Relaxed surfaces of AcOBr (P4/nmm)

Miller indices refer to the conventional cell with roughly a = 4.3 Å, c = 7.5 Å. A slab's termination, or an adsorbate's site, needn't be the most stable one. Unless it was free, the lattice is the bulk crystal's, which may come from another functional.

A (001) slab (4 Ac, 4 Br and 4 O atoms), relaxed in r2SCAN:
12
Lattice="4.307 0 0 0 4.307 0 0 0 28.9303" pbc="T T F"
Br 3.23 3.23 7.835
Ac 1.077 1.077 9.426
O 3.23 1.077 10.671
O 1.077 3.23 10.671
Ac 3.23 3.23 11.916
Br 1.077 1.077 13.432
Br 3.23 3.23 15.498
Ac 1.077 1.077 17.015
O 3.23 1.077 18.26
O 1.077 3.23 18.26
Ac 3.23 3.23 19.504
Br 1.077 1.077 21.095

A (100) slab (8 Ac, 8 Br and 8 O atoms), relaxed in r2SCAN:
24
Lattice="4.307 0 0 0 7.6016 0 0 0 30.8747" pbc="T T F"
Br 1.077 2.746 7.8
O 3.23 7.129 8.034
Ac 1.077 6.112 8.135
Ac 3.23 1.154 9.914
O 1.077 7.493 10.036
Br 3.23 4.682 10.204
Br 1.077 2.663 12.186
O 3.23 7.569 12.18
Ac 1.077 6.332 12.262
Ac 3.23 1.242 14.325
Br 3.23 4.82 14.373
O 1.077 7.588 14.371
O 3.23 0.014 16.504
Br 1.077 2.782 16.502
Ac 1.077 6.359 16.549
Ac 3.23 1.27 18.612
O 1.077 0.033 18.695
Br 3.23 4.938 18.688
Br 1.077 2.919 20.671
O 3.23 0.108 20.839
Ac 1.077 6.448 20.96
Ac 3.23 1.49 22.74
O 1.077 0.472 22.841
Br 3.23 4.855 23.074

A (201) slab (10 Ac, 10 Br and 10 O atoms), relaxed in r2SCAN:
30
Lattice="4.307 0 0 0 15.8015 0 0 0 26.7249" pbc="T T F"
Br 3.23 1.693 7.924
Ac 3.23 4.905 9.025
O 1.077 5.919 9.185
O 3.23 14.21 9.388
Ac 1.077 15.355 9.578
Br 3.23 9.166 9.893
Br 1.077 2.994 10.699
Ac 3.23 12.419 11.043
O 3.23 5.791 11.202
O 1.077 13.597 11.284
Ac 1.077 7.069 11.399
Br 3.23 0.482 12.054
Br 1.077 10.508 12.753
Ac 3.23 4.126 13.046
O 1.077 5.331 13.306
O 3.23 13.089 13.419
Ac 1.077 14.293 13.679
Br 3.23 7.911 13.972
Br 1.077 2.136 14.671
Ac 3.23 11.35 15.326
O 3.23 4.822 15.441
O 1.077 12.628 15.523
Ac 1.077 6 15.682
Br 3.23 15.425 16.026
Br 1.077 9.253 16.832
Ac 3.23 3.065 17.147
O 1.077 4.209 17.337
O 3.23 12.5 17.54
Ac 1.077 13.515 17.7
Br 1.077 0.925 18.801

A (111) slab (10 Ac, 10 Br and 10 O atoms), relaxed in r2SCAN:
30
Lattice="6.0911 0 0 3.0455 8.189 0 0 0 29.0071" pbc="T T F"
Br 3.046 2.091 8.018
Ac 6.091 0.754 8.355
O 4.424 7.288 9.026
O 7.759 7.288 9.026
Br 6.091 4.002 9.178
Ac 3.046 5.431 9.789
Ac 6.091 7.672 10.706
Br 6.091 0.99 11.442
O 4.556 5.941 11.684
O 7.626 5.941 11.684
Br 3.046 2.819 11.971
Ac 6.091 4.231 12.611
Ac 3.046 6.519 13.571
Br 6.091 7.927 14.088
O 4.563 4.791 14.504
O 7.619 4.791 14.504
Br 6.091 1.655 14.919
Ac 3.046 3.063 15.436
Ac 6.091 5.351 16.396
Br 3.046 6.763 17.036
O 1.535 3.641 17.323
O 4.556 3.641 17.323
Br 3.046 0.403 17.565
Ac 6.091 1.91 18.301
Ac 3.046 4.151 19.218
Br 6.091 5.58 19.829
O 1.667 2.294 19.981
O 4.424 2.294 19.981
Ac 3.046 0.639 20.652
Br 3.046 7.491 20.989

A (101) slab (8 Ac, 8 Br and 8 O atoms), relaxed in r2SCAN:
24
Lattice="4.307 0 0 0 8.737 0 0 0 29.9375" pbc="T T F"
Br 3.23 0.799 7.934
O 3.23 6.044 8.556
Ac 1.077 7.136 9.012
Ac 3.23 3.926 9.687
O 1.077 4.98 10.253
Br 1.077 1.555 10.852
Br 3.23 7.423 11.637
O 3.23 3.977 12.154
Ac 1.077 5.048 12.777
Ac 3.23 1.813 13.413
O 1.077 2.915 14.037
Br 1.077 8.164 14.539
Br 3.23 5.307 15.398
O 3.23 1.82 15.901
Ac 1.077 2.922 16.524
Ac 3.23 8.424 17.16
O 1.077 0.758 17.783
Br 1.077 6.048 18.301
Br 3.23 3.179 19.086
O 3.23 8.492 19.684
Ac 1.077 0.808 20.25
Ac 3.23 6.336 20.926
O 1.077 7.427 21.381
Br 1.077 3.935 22.003

A (301) slab (16 Ac, 16 Br and 16 O atoms), relaxed in r2SCAN with the first 18 atoms held:
48
Lattice="4.307 0 0 0 23.2079 0 0 0 26.7652" pbc="T T F"
Ac 3.23 20.583 11.388
O 1.077 21.809 11.619
Br 1.077 11.224 11.812
Br 3.23 1.318 12.132
O 3.23 13.94 12.325
Ac 1.077 15.166 12.556
Ac 3.23 4.844 12.798
O 1.077 6.071 13.03
Br 1.077 18.693 13.222
Br 3.23 8.787 13.543
O 3.23 21.409 13.735
Ac 1.077 22.636 13.967
Ac 3.23 12.314 14.209
O 1.077 13.54 14.441
Br 1.077 2.955 14.633
Br 3.23 16.257 14.954
O 3.23 5.671 15.146
Ac 1.077 6.897 15.378
Br 3.23 2.236 7.837
O 3.23 14.865 8.269
Ac 1.077 15.951 8.542
Ac 3.23 5.415 8.732
O 1.077 6.453 8.847
Br 1.077 19.147 8.823
Br 3.23 9.76 9.206
Ac 1.077 0.167 9.746
O 3.23 22.298 9.691
Ac 3.23 13.056 10.021
O 1.077 14.24 10.201
Br 1.077 3.653 10.519
Br 3.23 16.969 10.831
O 3.23 6.451 10.869
Ac 1.077 7.678 10.995
Ac 3.23 19.803 15.77
Br 1.077 10.512 15.934
O 1.077 21.029 15.896
Br 3.23 0.62 16.246
O 3.23 13.241 16.564
Ac 1.077 14.425 16.744
Ac 3.23 4.105 17.019
O 1.077 5.182 17.074
Br 1.077 17.72 17.559
Br 3.23 8.334 17.942
O 3.23 21.027 17.918
Ac 1.077 22.065 18.033
Ac 3.23 11.53 18.223
O 1.077 12.615 18.496
Br 1.077 2.036 18.929
